Relaxed structures: Fm-3m VN(100) on P42/mnm RuO2(110)

5 cells of VN(100) on 2 of RuO2(110), with [031] along [001]; the film is strained by −2.5% and −4.0% in the plane and +2.1% along its normal. The learned potential PET-MAD placed the film on the substrate, for up to three pairs of terminations. DFT then relaxed up to 6 Å on each side of the interface, with the rest of the substrate held and the rest of the film rigid, and the same atoms of each slab alone.

The interface (30 N, 32 O, 16 Ru and 30 V atoms), relaxed in r2SCAN+rVV10:
108
Lattice="6.2205 0 0 0 6.3195 0 0 0 38.4" pbc="T T F"
O 3.106 0.005 6.887
O 6.216 0.005 6.887
Ru 1.553 0.001 7.979
Ru 4.663 0.001 7.979
O 1.556 1.961 8.011
O 4.666 1.961 8.011
O 1.558 4.363 8.01
O 4.668 4.363 8.01
Ru 0.002 3.162 8.155
Ru 3.112 3.162 8.155
O 0.002 0.001 9.269
O 3.112 0.001 9.269
O 3.109 3.159 10.024
O 6.219 3.159 10.024
Ru 0.001 0.002 11.209
Ru 3.112 0.002 11.209
O 1.556 1.221 11.223
O 4.667 1.221 11.223
Ru 1.555 3.16 11.239
Ru 4.665 3.16 11.239
O 1.557 5.1 11.225
O 4.667 5.1 11.225
O 0 3.16 12.458
O 3.11 3.16 12.458
O 0 0 13.159
O 3.11 0 13.159
Ru 1.555 -0.001 14.393
Ru 4.665 -0.001 14.392
O 1.552 1.93 14.397
O 4.669 1.93 14.395
Ru 3.111 3.159 14.383
Ru 6.22 3.16 14.383
O 1.558 4.388 14.397
O 4.662 4.389 14.395
O 3.112 0.006 15.613
O 6.218 6.312 15.613
O 3.113 3.122 16.313
O 6.217 3.197 16.313
Ru 3.108 0.014 17.496
Ru 1.555 3.16 17.508
Ru 4.665 3.159 17.524
Ru 0.002 6.305 17.496
O 1.529 1.219 17.585
O 4.688 1.22 17.588
O 1.581 5.1 17.585
O 4.642 5.099 17.589
O 3.082 2.947 18.822
O 0.028 3.371 18.824
V 3.388 2.535 20.463
V 5.944 3.773 20.469
N 2.814 0.635 20.675
N 0.304 5.672 20.685
N 5.263 1.922 20.881
N 4.073 4.386 20.882
N 1.56 3.155 21.038
V 4.671 6.316 21.02
V 0.955 1.218 21.08
V 2.167 5.098 21.08
V 2.793 0.625 22.815
V 0.32 5.672 22.819
V 5.274 1.9 22.867
V 4.062 4.408 22.869
N 3.423 2.514 23.004
V 1.558 3.148 23.012
N 5.913 3.789 22.999
N 4.668 6.313 22.994
N 0.93 1.247 23.055
N 2.184 5.055 23.054
N 2.811 0.646 25.033
N 0.305 5.658 25.032
N 5.304 1.875 25.065
N 1.557 3.153 25.124
N 4.033 4.432 25.064
V 3.448 2.539 25.193
V 5.886 3.765 25.194
V 0.937 1.209 25.267
V 2.181 5.09 25.266
V 4.671 6.313 25.262
V 2.803 0.623 27.205
N 0.936 1.255 27.205
V 5.291 1.887 27.205
N 3.425 2.519 27.205
V 1.558 3.151 27.205
N 5.913 3.783 27.205
V 4.047 4.415 27.205
N 2.18 5.047 27.205
V 0.314 5.679 27.205
N 4.669 6.311 27.205
N 2.803 0.618 29.263
N 5.291 1.882 29.263
N 1.559 3.146 29.263
N 4.047 4.41 29.263
N 0.315 5.674 29.263
V 0.935 1.25 29.441
V 3.424 2.514 29.441
V 5.912 3.778 29.441
V 2.18 5.042 29.441
V 4.668 6.305 29.441
V 2.805 0.625 31.241
V 5.293 1.889 31.241
V 1.561 3.152 31.241
V 4.049 4.416 31.241
V 0.317 5.68 31.241
N 0.942 1.257 31.523
N 3.43 2.521 31.523
N 5.918 3.785 31.523
N 2.186 5.049 31.523
N 4.674 6.313 31.523

The strained slab of Fm-3m VN(100) alone (30 N and 30 V atoms), relaxed in r2SCAN+rVV10:
60
Lattice="6.2205 0 0 0 6.3195 0 0 0 24" pbc="T T F"
N 5.333 1.71 6.53
N 1.609 2.942 6.531
N 0.359 5.484 6.518
N 2.85 0.419 6.559
N 4.092 4.229 6.567
V 0.973 1.051 6.841
V 5.97 3.598 6.842
V 4.73 6.138 6.85
V 3.468 2.319 6.854
V 2.209 4.833 6.851
V 2.862 0.453 8.666
V 5.331 1.674 8.655
V 1.622 2.983 8.659
V 4.086 4.211 8.665
V 0.364 5.492 8.652
N 0.987 1.076 8.812
N 3.477 2.332 8.836
N 5.963 3.585 8.809
N 2.229 4.876 8.827
N 4.718 6.105 8.826
N 5.343 1.702 10.845
N 0.364 5.491 10.842
N 2.852 0.443 10.855
N 1.612 2.965 10.852
N 4.098 4.233 10.857
V 0.978 1.064 11.096
V 3.485 2.338 11.098
V 5.966 3.598 11.096
V 2.227 4.872 11.096
V 4.719 6.127 11.099
V 2.856 0.449 13.037
N 0.989 1.081 13.037
V 5.344 1.713 13.037
N 3.478 2.345 13.037
V 1.611 2.977 13.037
N 5.966 3.609 13.037
V 4.1 4.241 13.037
N 2.233 4.873 13.037
V 0.367 5.505 13.037
N 4.722 6.137 13.037
N 2.856 0.444 15.095
N 5.344 1.708 15.095
N 1.612 2.972 15.095
N 4.1 4.236 15.095
N 0.368 5.5 15.095
V 0.989 1.076 15.273
V 3.477 2.34 15.273
V 5.965 3.603 15.273
V 2.233 4.867 15.273
V 4.721 6.131 15.273
V 2.858 0.451 17.073
V 5.346 1.714 17.073
V 1.614 2.978 17.073
V 4.102 4.242 17.073
V 0.37 5.506 17.073
N 0.995 1.083 17.355
N 3.483 2.347 17.355
N 5.971 3.611 17.355
N 2.239 4.875 17.355
N 4.727 6.139 17.355
